Relaxed structures from a DFT study of the reaction MoO2Cl2* → MoOCl2* + O* on Mo(110) precovered with 10.7 Si per nm²

They can include metastable forms and reference structures, such as a clean host or a free molecule. Learned potentials proposed many of the starting structures, and made any amorphous part.

A slab (Mo64Si12), relaxed in rev-vdW-DF2 with the first 32 atoms held:
76
Lattice="10.9074 0 0 -3.6358 10.2836 0 0 0 25" pbc="T T F"
Mo 0 0 6
Mo 2.727 0 6
Mo 5.454 0 6
Mo 8.181 0 6
Mo -0.909 2.571 6
Mo 1.818 2.571 6
Mo 4.545 2.571 6
Mo 7.272 2.571 6
Mo -1.818 5.142 6
Mo 0.909 5.142 6
Mo 3.636 5.142 6
Mo 6.363 5.142 6
Mo -2.727 7.713 6
Mo 0 7.713 6
Mo 2.727 7.713 6
Mo 5.454 7.713 6
Mo 0.909 1.285 8.226
Mo 3.636 1.285 8.226
Mo 6.363 1.285 8.226
Mo 9.089 1.285 8.226
Mo 0 3.856 8.226
Mo 2.727 3.856 8.226
Mo 5.454 3.856 8.226
Mo 8.181 3.856 8.226
Mo -0.909 6.427 8.226
Mo 1.818 6.427 8.226
Mo 4.545 6.427 8.226
Mo 7.272 6.427 8.226
Mo -1.818 8.998 8.226
Mo 0.909 8.998 8.226
Mo 3.636 8.998 8.226
Mo 6.363 8.998 8.226
Mo 2.731 0.006 10.436
Mo 8.185 0.006 10.437
Mo 4.541 2.564 10.437
Mo 9.994 2.565 10.437
Mo 0.914 5.148 10.437
Mo 6.368 5.147 10.437
Mo 2.723 7.706 10.436
Mo 8.176 7.706 10.437
Mo 1.816 2.572 10.453
Mo 7.27 2.573 10.453
Mo -1.812 5.138 10.488
Mo 3.642 5.138 10.488
Mo -0.002 7.714 10.453
Mo 5.452 7.714 10.453
Mo -3.63 10.28 10.487
Mo 1.823 10.28 10.487
Mo 3.594 1.314 12.615
Mo 9.048 1.314 12.615
Mo 0.056 3.817 12.574
Mo 5.51 3.816 12.575
Mo 1.777 6.456 12.616
Mo 7.231 6.456 12.615
Mo -1.762 8.958 12.574
Mo 3.692 8.959 12.573
Mo 0.905 1.279 12.745
Mo 6.359 1.28 12.745
Mo 2.731 3.861 12.744
Mo 8.185 3.861 12.745
Mo -0.912 6.421 12.745
Mo 4.541 6.422 12.744
Mo 0.913 9.003 12.745
Mo 6.367 9.003 12.745
Si 2.518 0.001 14.608
Si 7.972 0.002 14.607
Si 4.471 2.766 14.607
Si 9.928 2.765 14.607
Si 0.701 5.144 14.608
Si 6.155 5.144 14.608
Si 2.658 7.907 14.608
Si 8.109 7.908 14.608
Si 4.925 0.374 14.844
Si 10.378 0.374 14.845
Si 3.108 5.514 14.844
Si 8.561 5.516 14.845
